Relaxed crystal structures

Dy3SnC (Pm-3m), relaxed in r2SCAN+rVV10:
{"group": "Pm-3m", "cell": {"a": 4.856}, "sites": [["Dy", "3c", 0, 0.5, 0.5], ["Sn", "1a", 0, 0, 0], ["C", "1b", 0.5, 0.5, 0.5]]}

Dy3InC (Pm-3m), relaxed in r2SCAN+rVV10:
{"group": "Pm-3m", "cell": {"a": 4.888}, "sites": [["Dy", "3c", 0, 0.5, 0.5], ["In", "1a", 0, 0, 0], ["C", "1b", 0.5, 0.5, 0.5]]}

Dy3CdC (Pm-3m), relaxed in r2SCAN+rVV10:
{"group": "Pm-3m", "cell": {"a": 4.898}, "sites": [["Dy", "3c", 0, 0.5, 0.5], ["Cd", "1a", 0, 0, 0], ["C", "1b", 0.5, 0.5, 0.5]]}

Dy3MgC (Pm-3m), relaxed in r2SCAN+rVV10:
{"group": "Pm-3m", "cell": {"a": 4.957}, "sites": [["Dy", "3c", 0, 0.5, 0.5], ["Mg", "1a", 0, 0, 0], ["C", "1b", 0.5, 0.5, 0.5]]}

Dy3AgC (Pm-3m), relaxed in r2SCAN+rVV10:
{"group": "Pm-3m", "cell": {"a": 4.856}, "sites": [["Dy", "3c", 0, 0.5, 0.5], ["Ag", "1a", 0, 0, 0], ["C", "1b", 0.5, 0.5, 0.5]]}

LiDy3C (Pm-3m), relaxed in r2SCAN+rVV10:
{"group": "Pm-3m", "cell": {"a": 4.948}, "sites": [["Dy", "3c", 0, 0.5, 0.5], ["Li", "1a", 0, 0, 0], ["C", "1b", 0.5, 0.5, 0.5]]}

Dy3HgC (Pm-3m), relaxed in r2SCAN+rVV10:
{"group": "Pm-3m", "cell": {"a": 4.858}, "sites": [["Dy", "3c", 0, 0.5, 0.5], ["Hg", "1a", 0, 0, 0], ["C", "1b", 0.5, 0.5, 0.5]]}

Dy3HgC (Pm-3m), relaxed in PBE:
{"group": "Pm-3m", "cell": {"a": 4.897}, "sites": [["Dy", "3c", 0, 0.5, 0.5], ["Hg", "1a", 0, 0, 0], ["C", "1b", 0.5, 0.5, 0.5]]}

Dy3ZnC (Pm-3m), relaxed in r2SCAN+rVV10:
{"group": "Pm-3m", "cell": {"a": 4.85}, "sites": [["Dy", "3c", 0, 0.5, 0.5], ["Zn", "1a", 0, 0, 0], ["C", "1b", 0.5, 0.5, 0.5]]}

Dy3PbC (Pm-3m), relaxed in r2SCAN+rVV10:
{"group": "Pm-3m", "cell": {"a": 4.875}, "sites": [["Dy", "3c", 0, 0.5, 0.5], ["Pb", "1a", 0, 0, 0], ["C", "1b", 0.5, 0.5, 0.5]]}

Dy3AlC (Pm-3m), relaxed in r2SCAN+rVV10:
{"group": "Pm-3m", "cell": {"a": 4.859}, "sites": [["Dy", "3c", 0, 0.5, 0.5], ["Al", "1a", 0, 0, 0], ["C", "1b", 0.5, 0.5, 0.5]]}
